Relaxed structures from a DFT study of an adlayer of NH2 on Si-terminated C49-TiSi2(021) (axes a < c < b)

They can include metastable forms and reference structures, such as a clean host or a free molecule. Learned potentials proposed many of the starting structures, and made any amorphous part.

A slab (H34N17Si60Ti30), relaxed in rev-vdW-DF2 with the first 50 atoms held:
141
Lattice="11.7086 0 0 -1.6479 11.592 0 0 0 25" pbc="T T F"
Si 1.822 2.099 6
Si 10.859 4.418 6
Si 8.188 6.736 6
Si 5.517 9.055 6
Si 2.845 11.373 6
Si 8.806 2.053 6.371
Si 6.135 4.371 6.371
Si 3.464 6.689 6.371
Si 0.793 9.008 6.371
Si 9.83 11.326 6.371
Ti 7.108 0.096 7.026
Ti 4.437 2.414 7.026
Ti 1.766 4.732 7.026
Ti -0.906 7.051 7.026
Ti 8.132 9.369 7.026
Ti 11.299 2.226 7.299
Ti 8.627 4.544 7.299
Ti 5.956 6.863 7.299
Ti 3.285 9.181 7.299
Ti 0.614 11.499 7.299
Si 9.6 0.269 7.954
Si 6.929 2.587 7.954
Si 4.258 4.906 7.954
Si 1.586 7.224 7.954
Si -1.085 9.543 7.954
Si 4.876 0.222 8.325
Si 2.205 2.541 8.325
Si -0.466 4.859 8.325
Si 8.571 7.177 8.325
Si 5.9 9.496 8.325
Si 0.732 0.844 9.162
Si 9.77 3.162 9.162
Si 7.098 5.481 9.162
Si 4.427 7.799 9.162
Si 1.756 10.117 9.162
Si 7.717 0.797 9.533
Si 5.045 3.115 9.533
Si 2.374 5.434 9.533
Si -0.297 7.752 9.533
Si 8.74 10.07 9.533
Ti 3.347 1.158 10.188
Ti 0.676 3.477 10.188
Ti 9.713 5.795 10.188
Ti 7.042 8.114 10.188
Ti 4.371 10.432 10.188
Ti 10.209 0.97 10.46
Ti 7.538 3.289 10.46
Ti 4.866 5.607 10.46
Ti 2.195 7.926 10.46
Ti -0.476 10.244 10.46
Si 5.867 1.328 11.098
Si 3.207 3.667 11.074
Si 0.482 5.989 11.14
Si 9.531 8.277 11.113
Si 6.879 10.624 11.135
Si 1.054 1.264 11.459
Si 10.126 3.604 11.493
Si 7.536 5.908 11.529
Si 4.79 8.214 11.459
Si 2.109 10.547 11.46
Si 8.718 1.904 12.308
Si 0.627 8.883 12.323
Si 6.097 4.235 12.402
Si 3.388 6.589 12.469
Si 9.739 11.262 12.489
Si 4.053 1.801 12.738
Si 1.335 4.205 12.71
Si 10.312 6.5 12.744
Si 7.646 8.832 12.714
Si 4.933 11.109 12.774
Ti 5.944 6.788 13.237
Ti 3.24 9.138 13.264
Ti 0.558 11.471 13.291
Ti 11.233 2.217 13.364
Ti 6.539 2.009 13.534
Ti 8.633 4.529 13.496
Ti 1.146 6.749 13.544
Ti 10.091 8.964 13.523
Ti 3.841 4.331 13.555
Ti 7.452 11.338 13.695
Si 2.126 2.319 13.97
Si 5.652 9.209 14.118
Si -0.421 4.696 14.255
Si 2.98 11.564 14.297
Si 8.862 2.176 14.733
Si 8.15 7.278 14.688
Si 0.978 9.464 14.729
N 5.031 5.266 15.188
Si 6.69 4.424 15.256
N 9.123 5.851 15.321
Si 0.702 0.11 15.352
N 2.724 3.357 15.368
H 5.173 6.29 15.368
N -0.468 8.479 15.351
N 6.306 10.305 15.414
N 9.085 10.869 15.392
N 6.01 2.759 15.541
H 10.09 6.158 15.471
H -0.34 7.463 15.486
N -0.061 1.727 15.565
H 2.679 5.803 15.559
Si 3.151 8.186 15.575
H 9.045 9.854 15.599
N 2.133 6.664 15.667
H 5.036 2.658 15.83
H 1.915 3.877 15.768
H 5.596 10.889 15.862
H 0.592 2.387 15.994
N -0.05 4.53 16.043
N 4.627 0.204 16.111
H 3.146 2.83 16.144
H 4.521 5.026 16.052
H 6.893 9.8 16.098
H 10.797 1.777 16.159
H 6.615 2.27 16.21
H 8.817 5.425 16.206
H -0.809 8.854 16.25
H 8.562 11.261 16.187
N 7.799 8.037 16.343
H 3.761 0.626 16.47
H 10.971 3.947 16.537
H 1.609 6.545 16.543
N 1.91 9.252 16.474
H 5.431 0.645 16.559
N 8.974 2.202 16.57
H 0.052 5.393 16.583
H 6.9 7.743 16.744
H 2.399 10.163 16.667
N 4.395 7.838 16.823
N 7.145 4.761 16.997
H 8.528 7.832 17.037
H 5.024 8.627 16.987
N -0.29 11.539 17.012
H 8.638 1.38 17.081
H 8.669 3.057 17.053
H 7.15 5.749 17.267
H 1.425 8.901 17.312
H 0.348 10.786 17.259
H 6.534 4.275 17.661
H 4.042 7.522 17.733
H 0.755 0.17 17.807

A slab (H40N20Si60Ti30), relaxed in rev-vdW-DF2 with the first 50 atoms held:
150
Lattice="11.7086 0 0 -1.6479 11.592 0 0 0 25" pbc="T T F"
Si 1.822 2.099 6
Si 10.859 4.418 6
Si 8.188 6.736 6
Si 5.517 9.055 6
Si 2.845 11.373 6
Si 8.806 2.053 6.371
Si 6.135 4.371 6.371
Si 3.464 6.689 6.371
Si 0.793 9.008 6.371
Si 9.83 11.326 6.371
Ti 7.108 0.096 7.026
Ti 4.437 2.414 7.026
Ti 1.766 4.732 7.026
Ti -0.906 7.051 7.026
Ti 8.132 9.369 7.026
Ti 11.299 2.226 7.299
Ti 8.627 4.544 7.299
Ti 5.956 6.863 7.299
Ti 3.285 9.181 7.299
Ti 0.614 11.499 7.299
Si 9.6 0.269 7.954
Si 6.929 2.587 7.954
Si 4.258 4.906 7.954
Si 1.586 7.224 7.954
Si -1.085 9.543 7.954
Si 4.876 0.222 8.325
Si 2.205 2.541 8.325
Si -0.466 4.859 8.325
Si 8.571 7.177 8.325
Si 5.9 9.496 8.325
Si 0.732 0.844 9.162
Si 9.77 3.162 9.162
Si 7.098 5.481 9.162
Si 4.427 7.799 9.162
Si 1.756 10.117 9.162
Si 7.717 0.797 9.533
Si 5.045 3.115 9.533
Si 2.374 5.434 9.533
Si -0.297 7.752 9.533
Si 8.74 10.07 9.533
Ti 3.347 1.158 10.188
Ti 0.676 3.477 10.188
Ti 9.713 5.795 10.188
Ti 7.042 8.114 10.188
Ti 4.371 10.432 10.188
Ti 10.209 0.97 10.46
Ti 7.538 3.289 10.46
Ti 4.866 5.607 10.46
Ti 2.195 7.926 10.46
Ti -0.476 10.244 10.46
Si 5.851 1.382 11.131
Si 3.222 3.665 11.141
Si 0.496 5.956 11.134
Si 9.547 8.268 11.069
Si 6.879 10.601 11.125
Si 1.088 1.264 11.461
Si 10.154 3.569 11.45
Si 4.757 8.225 11.451
Si 2.117 10.542 11.473
Si 7.535 5.989 11.562
Si 0.64 8.878 12.293
Si 8.72 1.91 12.415
Si 3.364 6.604 12.434
Si 9.763 11.211 12.422
Si 6.166 4.383 12.498
Si 10.27 6.453 12.662
Si 7.686 8.746 12.67
Si 1.405 4.149 12.815
Si 4.899 11.234 12.826
Si 3.997 1.849 12.857
Ti 11.242 2.203 13.277
Ti 8.734 4.455 13.339
Ti 5.84 6.892 13.326
Ti 3.235 9.137 13.323
Ti 0.506 11.396 13.288
Ti 1.124 6.76 13.511
Ti 10.097 8.851 13.521
Ti 6.45 2.182 13.601
Ti 3.961 4.361 13.618
Ti 7.559 11.306 13.61
Si 5.773 9.379 13.93
Si 2.063 2.219 14.214
Si -0.41 4.697 14.198
Si 2.892 11.535 14.265
Si 0.866 9.345 14.822
H -0.325 6.972 14.861
Si 8.888 2.631 14.981
N -0.355 8.019 15.097
Si 8.614 7.391 15.197
H 9.023 9.556 15.164
N 9.008 10.617 15.243
Si -1.09 11.557 15.226
N 8.584 0.862 15.329
N 8.843 5.609 15.276
Si 3.93 6.853 15.29
N 6.825 7.171 15.312
H 7.562 0.793 15.422
N 11.312 1.523 15.424
N 2.185 6.349 15.433
N 3.574 8.612 15.436
Si 5.753 3.751 15.501
H 2.05 5.363 15.669
N 6.036 9.782 15.718
N 4.067 4.104 15.827
H 9.726 5.398 15.756
H 6.406 7.943 15.844
N 6.181 2.107 15.938
H 0.173 2.221 15.904
H 8.091 5.252 15.896
H 6.679 6.321 15.888
H 4.41 9.001 15.895
N 2.153 2.42 16.009
N -0.118 4.601 15.996
H -0.77 7.976 16.045
H 6.998 9.852 16.048
H 5.556 10.638 16.003
N 4.571 0.053 16.083
H 10.533 1.352 16.059
H 3.485 3.254 16.078
H 2.792 8.731 16.113
H 8.964 0.517 16.226
H 5.452 1.387 16.205
H 1.731 6.907 16.169
H 8.684 10.717 16.224
H 1.627 3.231 16.365
H 3.64 0.248 16.459
H 11.026 3.941 16.539
H 1.954 1.586 16.582
H 6.923 2.123 16.648
H 3.978 4.806 16.579
H 0.059 5.438 16.555
H 3.312 10.824 16.551
N 1.224 9.265 16.656
N 9.013 2.984 16.783
N 6.556 4.706 16.784
N 9.14 7.732 16.931
N -0.661 11.502 16.997
N 4.365 6.614 17.095
H 9.24 3.904 17.157
H 0.58 8.727 17.238
H 1.566 10.065 17.183
H 7.175 4.112 17.34
H 9.103 8.692 17.283
H 5.85 5.151 17.383
H 5.176 7.165 17.394
H -0.289 10.627 17.36
H 9.244 2.274 17.482
H 0.284 0.277 17.647
H 3.587 6.95 17.673
H 8.754 7.121 17.658

A slab (H40N20Si60Ti30), relaxed in rev-vdW-DF2 with the first 50 atoms held:
150
Lattice="11.7086 0 0 -1.6479 11.592 0 0 0 25" pbc="T T F"
Si 1.822 2.099 6
Si 10.859 4.418 6
Si 8.188 6.736 6
Si 5.517 9.055 6
Si 2.845 11.373 6
Si 8.806 2.053 6.371
Si 6.135 4.371 6.371
Si 3.464 6.689 6.371
Si 0.793 9.008 6.371
Si 9.83 11.326 6.371
Ti 7.108 0.096 7.026
Ti 4.437 2.414 7.026
Ti 1.766 4.732 7.026
Ti -0.906 7.051 7.026
Ti 8.132 9.369 7.026
Ti 11.299 2.226 7.299
Ti 8.627 4.544 7.299
Ti 5.956 6.863 7.299
Ti 3.285 9.181 7.299
Ti 0.614 11.499 7.299
Si 9.6 0.269 7.954
Si 6.929 2.587 7.954
Si 4.258 4.906 7.954
Si 1.586 7.224 7.954
Si -1.085 9.543 7.954
Si 4.876 0.222 8.325
Si 2.205 2.541 8.325
Si -0.466 4.859 8.325
Si 8.571 7.177 8.325
Si 5.9 9.496 8.325
Si 0.732 0.844 9.162
Si 9.77 3.162 9.162
Si 7.098 5.481 9.162
Si 4.427 7.799 9.162
Si 1.756 10.117 9.162
Si 7.717 0.797 9.533
Si 5.045 3.115 9.533
Si 2.374 5.434 9.533
Si -0.297 7.752 9.533
Si 8.74 10.07 9.533
Ti 3.347 1.158 10.188
Ti 0.676 3.477 10.188
Ti 9.713 5.795 10.188
Ti 7.042 8.114 10.188
Ti 4.371 10.432 10.188
Ti 10.209 0.97 10.46
Ti 7.538 3.289 10.46
Ti 4.866 5.607 10.46
Ti 2.195 7.926 10.46
Ti -0.476 10.244 10.46
Si 5.828 1.377 11.112
Si 3.195 3.67 11.102
Si 0.496 5.997 11.102
Si 9.528 8.308 11.112
Si 6.882 10.566 11.119
Si 10.155 3.59 11.421
Si 1.141 1.285 11.492
Si 4.816 8.18 11.502
Si 2.08 10.554 11.48
Si 7.475 6.018 11.606
Si 8.762 1.93 12.336
Si 9.788 11.177 12.348
Si 6.053 4.361 12.484
Si 3.393 6.628 12.534
Si 0.7 8.977 12.542
Si 10.234 6.529 12.65
Si 3.989 1.924 12.737
Si 1.359 4.17 12.668
Si 5.016 11.198 12.73
Si 7.631 8.687 12.753
Ti 11.264 2.196 13.242
Ti 3.271 9.204 13.238
Ti 8.639 4.449 13.262
Ti 2.252 0.014 13.444
Ti 6.582 2.151 13.484
Ti 3.701 4.324 13.541
Ti 7.546 11.346 13.47
Ti 1.062 6.643 13.573
Ti 5.802 6.817 13.722
Ti 10.079 8.916 13.666
Si -0.624 4.658 13.86
Si 4.8 0.096 14.142
Si 5.777 9.497 14.214
Si 1.545 2.77 14.727
Si 11.572 0.336 14.945
Si 9.306 2.447 14.868
H 8.085 9.994 14.912
Si 8.805 7.263 15.241
N 9.079 10.254 15.186
N 8.566 0.82 15.294
N 8.74 5.439 15.269
N -0.106 5.654 15.259
H 0.585 7.964 15.326
N 2.549 1.416 15.363
H 2.31 5.495 15.367
N 3.143 8.909 15.431
Si 0.387 10.293 15.387
N 6.337 2.926 15.501
Si 5.705 4.652 15.501
N 2.339 6.52 15.457
Si 3.981 7.301 15.47
N -0.193 8.614 15.472
H 7.576 0.788 15.557
H 3.542 1.567 15.561
N 7.047 7.345 15.553
H 9.609 5.095 15.676
H -0.731 6.31 15.735
N 4.013 4.108 15.783
N 5.071 0.334 15.942
H 6.804 8.281 15.897
H 2.241 8.894 15.913
H 3.668 9.668 15.869
H 5.71 2.29 16.027
H 7.235 2.921 16.015
H 0.465 5.14 15.951
H 8.024 5.174 15.961
N 5.748 9.889 16.013
H 9.099 0.491 16.114
H 2.117 1.099 16.238
H 3.928 3.189 16.222
H 9.043 10.095 16.202
H 4.342 11.544 16.212
H 1.843 6.689 16.344
H 6.876 6.704 16.349
H -0.691 8.263 16.31
N 1.203 3.546 16.374
H 3.522 4.764 16.397
H 6.508 10.419 16.436
H 2.741 11.392 16.495
N 9.247 2.955 16.639
N 11.411 0.649 16.739
H 0.246 3.389 16.703
H 5.348 9.252 16.708
H 0.003 1.575 17.046
H 9.68 3.817 16.976
N 9.451 7.415 16.987
H 1.845 3.297 17.131
N 0.672 10.473 17.136
N 6.372 5.044 17.164
H 9.535 2.203 17.274
N 4.311 7.18 17.259
H -1.481 11.556 17.346
H 9.292 8.324 17.436
H 6.785 4.241 17.647
H 9.051 6.718 17.627
H 5.255 7.352 17.607
H 0.926 11.321 17.64
H 5.665 5.469 17.769
H 0.525 9.699 17.782
H 3.658 7.67 17.878

A slab (H40N20Si60Ti30), relaxed in rev-vdW-DF2 with the first 50 atoms held:
150
Lattice="11.7086 0 0 -1.6479 11.592 0 0 0 25" pbc="T T F"
Si 1.822 2.099 6
Si 10.859 4.418 6
Si 8.188 6.736 6
Si 5.517 9.055 6
Si 2.845 11.373 6
Si 8.806 2.053 6.371
Si 6.135 4.371 6.371
Si 3.464 6.689 6.371
Si 0.793 9.008 6.371
Si 9.83 11.326 6.371
Ti 7.108 0.096 7.026
Ti 4.437 2.414 7.026
Ti 1.766 4.732 7.026
Ti -0.906 7.051 7.026
Ti 8.132 9.369 7.026
Ti 11.299 2.226 7.299
Ti 8.627 4.544 7.299
Ti 5.956 6.863 7.299
Ti 3.285 9.181 7.299
Ti 0.614 11.499 7.299
Si 9.6 0.269 7.954
Si 6.929 2.587 7.954
Si 4.258 4.906 7.954
Si 1.586 7.224 7.954
Si -1.085 9.543 7.954
Si 4.876 0.222 8.325
Si 2.205 2.541 8.325
Si -0.466 4.859 8.325
Si 8.571 7.177 8.325
Si 5.9 9.496 8.325
Si 0.732 0.844 9.162
Si 9.77 3.162 9.162
Si 7.098 5.481 9.162
Si 4.427 7.799 9.162
Si 1.756 10.117 9.162
Si 7.717 0.797 9.533
Si 5.045 3.115 9.533
Si 2.374 5.434 9.533
Si -0.297 7.752 9.533
Si 8.74 10.07 9.533
Ti 3.347 1.158 10.188
Ti 0.676 3.477 10.188
Ti 9.713 5.795 10.188
Ti 7.042 8.114 10.188
Ti 4.371 10.432 10.188
Ti 10.209 0.97 10.46
Ti 7.538 3.289 10.46
Ti 4.866 5.607 10.46
Ti 2.195 7.926 10.46
Ti -0.476 10.244 10.46
Si 5.822 1.379 11.128
Si 3.196 3.665 11.104
Si 0.498 5.996 11.094
Si 9.534 8.303 11.098
Si 6.902 10.572 11.117
Si 10.148 3.589 11.425
Si 1.139 1.281 11.499
Si 4.812 8.169 11.49
Si 2.075 10.562 11.479
Si 7.464 6.012 11.596
Si 8.747 1.916 12.313
Si 9.796 11.187 12.383
Si 6.06 4.35 12.498
Si 3.39 6.616 12.509
Si 10.235 6.533 12.645
Si 0.71 8.976 12.557
Si 3.985 1.915 12.741
Si 1.35 4.17 12.666
Si 5.028 11.176 12.689
Si 7.638 8.713 12.762
Ti 3.272 9.206 13.215
Ti 11.25 2.191 13.255
Ti 8.638 4.468 13.253
Ti 2.258 0.025 13.476
Ti 6.584 2.127 13.518
Ti 3.698 4.327 13.535
Ti 7.558 11.332 13.537
Ti 1.082 6.622 13.55
Ti 10.087 8.917 13.619
Ti 5.777 6.791 13.701
Si -0.633 4.668 13.871
Si 5.724 9.406 14.108
Si 4.879 0.108 14.204
Si 1.537 2.793 14.718
Si 9.224 2.444 14.818
Si 11.603 0.428 15.042
H 7.277 0.755 15.052
N 8.307 0.886 15.17
H 0.338 8.033 15.209
H 8.918 9.573 15.225
N 8.71 5.477 15.271
N -0.133 5.715 15.254
Si 8.731 7.308 15.273
N 8.747 10.618 15.271
N 2.587 1.471 15.354
H 3.596 1.623 15.428
H 2.273 5.48 15.414
N 2.328 6.505 15.44
N 3.075 8.894 15.371
N 6.302 3.011 15.524
Si 5.655 4.728 15.515
Si 3.952 7.316 15.466
N 6.977 7.346 15.549
N -0.33 8.736 15.539
Si 0.318 10.378 15.469
H 9.581 5.139 15.68
H -0.787 6.357 15.706
H 2.12 8.817 15.726
N 3.969 4.142 15.781
H 6.63 8.247 15.926
H 3.494 9.652 15.912
N 5.817 9.782 15.899
N 5.107 0.093 16.015
H 7.213 2.995 16.02
H 0.424 5.221 15.969
H 7.992 5.2 15.96
H 5.667 2.486 16.139
H 6.672 10.288 16.124
H 8.462 0.638 16.155
H 3.873 3.22 16.212
H 5.042 10.402 16.18
H 8.409 10.746 16.236
H 2.256 1.168 16.277
H 6.834 6.689 16.335
H 1.774 6.763 16.268
N 1.186 3.583 16.353
H 3.474 4.789 16.399
H -0.789 8.337 16.376
H 5.704 0.741 16.529
N 9.199 2.884 16.603
H 2.709 11.336 16.621
H 0.223 3.443 16.669
N 11.481 0.783 16.834
H 9.634 3.76 16.9
N 9.37 7.45 17.013
H 1.817 3.361 17.128
H 0.199 1.653 17.154
H 9.64 2.14 17.161
N 6.303 5.122 17.16
N 0.701 10.54 17.204
N 4.302 7.23 17.25
H 0.118 0.029 17.437
H 9.186 8.361 17.449
H 5.026 7.915 17.495
H 8.97 6.75 17.65
H 6.585 4.322 17.731
H 5.663 5.739 17.679
H 0.783 11.41 17.728
H 3.485 7.477 17.821
H 0.502 9.767 17.839

A slab (H40N20Si60Ti30), relaxed in rev-vdW-DF2 with the first 50 atoms held:
150
Lattice="11.7086 0 0 -1.6479 11.592 0 0 0 25" pbc="T T F"
Si 1.822 2.099 6
Si 10.859 4.418 6
Si 8.188 6.736 6
Si 5.517 9.055 6
Si 2.845 11.373 6
Si 8.806 2.053 6.371
Si 6.135 4.371 6.371
Si 3.464 6.689 6.371
Si 0.793 9.008 6.371
Si 9.83 11.326 6.371
Ti 7.108 0.096 7.026
Ti 4.437 2.414 7.026
Ti 1.766 4.732 7.026
Ti -0.906 7.051 7.026
Ti 8.132 9.369 7.026
Ti 11.299 2.226 7.299
Ti 8.627 4.544 7.299
Ti 5.956 6.863 7.299
Ti 3.285 9.181 7.299
Ti 0.614 11.499 7.299
Si 9.6 0.269 7.954
Si 6.929 2.587 7.954
Si 4.258 4.906 7.954
Si 1.586 7.224 7.954
Si -1.085 9.543 7.954
Si 4.876 0.222 8.325
Si 2.205 2.541 8.325
Si -0.466 4.859 8.325
Si 8.571 7.177 8.325
Si 5.9 9.496 8.325
Si 0.732 0.844 9.162
Si 9.77 3.162 9.162
Si 7.098 5.481 9.162
Si 4.427 7.799 9.162
Si 1.756 10.117 9.162
Si 7.717 0.797 9.533
Si 5.045 3.115 9.533
Si 2.374 5.434 9.533
Si -0.297 7.752 9.533
Si 8.74 10.07 9.533
Ti 3.347 1.158 10.188
Ti 0.676 3.477 10.188
Ti 9.713 5.795 10.188
Ti 7.042 8.114 10.188
Ti 4.371 10.432 10.188
Ti 10.209 0.97 10.46
Ti 7.538 3.289 10.46
Ti 4.866 5.607 10.46
Ti 2.195 7.926 10.46
Ti -0.476 10.244 10.46
Si 5.853 1.348 11.08
Si 3.209 3.664 11.089
Si 0.476 5.977 11.138
Si 9.565 8.282 11.1
Si 6.878 10.601 11.096
Si 4.775 8.232 11.44
Si 1.089 1.257 11.466
Si 10.131 3.603 11.507
Si 2.123 10.551 11.475
Si 7.555 5.956 11.596
Si 0.616 8.909 12.31
Si 6.13 4.281 12.431
Si 3.372 6.653 12.412
Si 8.778 1.955 12.481
Si 9.772 11.249 12.502
Si 10.236 6.458 12.727
Si 7.721 8.704 12.659
Si 4.92 11.174 12.727
Si 4.026 1.867 12.765
Si 1.389 4.193 12.766
Ti 11.329 2.211 13.326
Ti 5.859 6.834 13.32
Ti 3.249 9.174 13.324
Ti 0.585 11.46 13.301
Ti 6.498 1.987 13.467
Ti 3.906 4.427 13.479
Ti 1.144 6.782 13.502
Ti 8.607 4.456 13.582
Ti 7.446 11.252 13.557
Ti 10.069 8.938 13.66
Si 5.779 9.287 13.8
Si 2.163 2.342 14.17
Si -0.386 4.702 14.223
Si 4.64 0.062 14.25
H -0.405 7.061 14.801
Si 1.004 9.327 14.81
Si 9.291 2.68 15.12
Si 4.038 6.919 15.218
N -0.287 8.05 15.167
H 7.852 0.817 15.319
Si 8.631 7.48 15.262
N 6.44 10.011 15.332
N 8.872 0.924 15.353
Si 6.571 3.962 15.362
N 4.73 4.104 15.43
N 2.291 6.389 15.363
N 6.842 7.133 15.352
N 9.523 10.352 15.391
H 8.626 10.85 15.381
Si -0.821 11.551 15.395
N -0.165 1.502 15.521
N 8.995 5.737 15.47
N 3.706 8.672 15.494
H 2.206 5.399 15.614
N 6.425 2.172 15.677
H 4.364 3.211 15.77
H 9.947 5.576 15.844
H 6.384 7.889 15.864
H 4.533 9.111 15.91
H 5.824 10.616 15.884
H 0.541 2.131 15.959
N 2.279 2.643 15.971
N -0.116 4.774 16.021
H 6.763 6.319 15.985
H 7.1 9.545 15.969
N 4.525 0.343 16.071
H 5.537 1.811 16.066
H 1.863 6.935 16.131
H 4.49 4.806 16.166
H -0.37 7.935 16.183
H 2.966 8.723 16.208
H 9.15 0.525 16.26
H 10.858 1.368 16.268
H 2.419 3.599 16.302
H 8.397 5.438 16.253
H 9.441 9.799 16.253
H 2.962 2.034 16.434
H 7.14 1.99 16.387
H 0.492 5.487 16.416
H 1.985 11.533 16.366
H 0.028 3.897 16.524
H 3.611 11.504 16.649
N 1.349 9.251 16.651
N 9.384 2.988 16.907
N 6.872 4.629 17.034
N 4.405 6.436 16.971
N 8.691 8.109 17
H 2.022 9.935 17.006
H 0.488 9.55 17.138
H 9.858 3.844 17.201
N -0.494 11.33 17.188
H 5.317 6.636 17.383
H 9.603 8.257 17.444
H 7.637 4.104 17.477
H 1.887 0.332 17.584
H 9.596 2.251 17.586
H 6.044 4.583 17.632
H 3.69 6.769 17.625
H 8.156 7.526 17.654
H -1.332 11.508 17.753

A slab (H44N22Si60Ti30), relaxed in rev-vdW-DF2 with the first 50 atoms held:
156
Lattice="11.7086 0 0 -1.6479 11.592 0 0 0 25" pbc="T T F"
Si 1.822 2.099 6
Si 10.859 4.418 6
Si 8.188 6.736 6
Si 5.517 9.055 6
Si 2.845 11.373 6
Si 8.806 2.053 6.371
Si 6.135 4.371 6.371
Si 3.464 6.689 6.371
Si 0.793 9.008 6.371
Si 9.83 11.326 6.371
Ti 7.108 0.096 7.026
Ti 4.437 2.414 7.026
Ti 1.766 4.732 7.026
Ti -0.906 7.051 7.026
Ti 8.132 9.369 7.026
Ti 11.299 2.226 7.299
Ti 8.627 4.544 7.299
Ti 5.956 6.863 7.299
Ti 3.285 9.181 7.299
Ti 0.614 11.499 7.299
Si 9.6 0.269 7.954
Si 6.929 2.587 7.954
Si 4.258 4.906 7.954
Si 1.586 7.224 7.954
Si -1.085 9.543 7.954
Si 4.876 0.222 8.325
Si 2.205 2.541 8.325
Si -0.466 4.859 8.325
Si 8.571 7.177 8.325
Si 5.9 9.496 8.325
Si 0.732 0.844 9.162
Si 9.77 3.162 9.162
Si 7.098 5.481 9.162
Si 4.427 7.799 9.162
Si 1.756 10.117 9.162
Si 7.717 0.797 9.533
Si 5.045 3.115 9.533
Si 2.374 5.434 9.533
Si -0.297 7.752 9.533
Si 8.74 10.07 9.533
Ti 3.347 1.158 10.188
Ti 0.676 3.477 10.188
Ti 9.713 5.795 10.188
Ti 7.042 8.114 10.188
Ti 4.371 10.432 10.188
Ti 10.209 0.97 10.46
Ti 7.538 3.289 10.46
Ti 4.866 5.607 10.46
Ti 2.195 7.926 10.46
Ti -0.476 10.244 10.46
Si 5.825 1.373 11.129
Si 0.494 5.974 11.132
Si 9.579 8.288 11.096
Si 6.88 10.612 11.094
Si 3.228 3.64 11.166
Si 10.12 3.582 11.409
Si 4.759 8.181 11.433
Si 1.093 1.218 11.501
Si 7.55 5.969 11.549
Si 2.114 10.586 11.552
Si 0.626 8.922 12.344
Si 6.081 4.317 12.351
Si 3.381 6.539 12.418
Si 8.706 1.935 12.464
Si 7.766 8.676 12.637
Si 9.76 11.238 12.56
Si 3.912 1.835 12.748
Si 10.306 6.485 12.702
Si 1.444 4.198 12.786
Si 4.897 11.253 12.754
Ti 11.174 2.28 13.184
Ti 8.744 4.483 13.286
Ti 5.885 6.794 13.259
Ti 3.278 9.059 13.332
Ti 1.162 6.758 13.507
Ti 6.329 2.113 13.605
Ti 7.442 11.255 13.579
Ti 0.551 11.485 13.566
Ti 3.995 4.33 13.689
Ti 10.08 8.909 13.702
Si 5.823 9.298 13.688
Si -0.41 4.651 14.162
Si 1.694 2.297 14.32
H 7.291 4.608 14.639
Si 3.42 11.14 14.749
N 7.407 3.584 14.815
Si 1.109 9.231 14.869
H -0.313 7.036 14.991
H 8.004 1.148 15.111
H 3.789 1.496 15.223
Si 8.591 7.372 15.205
N -0.276 8.056 15.241
N 6.545 9.9 15.221
N 3.648 0.485 15.291
N 8.976 5.63 15.323
N 6.798 7.01 15.288
N 3.908 8.234 15.293
N 2.191 6.258 15.431
Si 3.979 6.449 15.378
H 8.651 10.61 15.44
N 8.899 0.818 15.5
Si 10.197 2.035 15.489
H 8.128 3.414 15.545
N 9.549 10.131 15.56
Si 5.714 3.639 15.655
H 1.914 5.304 15.673
H 9.928 5.511 15.7
H 4.777 8.612 15.675
Si -0.854 11.357 15.702
H 6.35 7.777 15.796
H 7.219 9.371 15.781
H 5.892 10.419 15.84
H 6.676 6.188 15.914
N 5.989 1.925 15.996
N 4.015 3.941 16.011
N -0.086 4.803 15.971
H 3.168 8.463 15.992
N 1.843 2.536 16.108
H 3.263 3.207 16.121
H 8.383 5.251 16.075
H 3.294 0.257 16.23
H 1.831 6.88 16.169
H -0.528 8.079 16.236
H 8.672 0.314 16.366
H 9.373 9.549 16.394
N 4.217 10.854 16.403
H 5.204 1.485 16.468
H 6.836 1.738 16.541
H 1.337 3.333 16.501
H 0.154 5.664 16.462
N 11.259 0.984 16.617
H -0.436 4.116 16.637
N 1.687 9.042 16.674
H 1.979 1.759 16.761
H 3.879 4.614 16.788
H 4.151 9.921 16.805
N 9.423 2.999 16.878
N 6.434 4.567 17.037
N 8.662 7.853 17.007
H 2.241 9.782 17.111
H 0.121 1.627 17.172
H 9.727 3.903 17.24
N 4.259 6.396 17.211
H 4.075 11.515 17.166
H 10.713 0.423 17.291
N -0.089 11.232 17.338
H 7.29 4.111 17.37
H 1.08 8.615 17.381
H 5.212 6.564 17.535
H 9.57 7.841 17.484
H 0.562 10.464 17.48
H 8.035 7.293 17.596
H 9.194 2.405 17.682
H 3.656 7.092 17.664
H 5.8 4.679 17.831
H -0.675 11.332 18.169
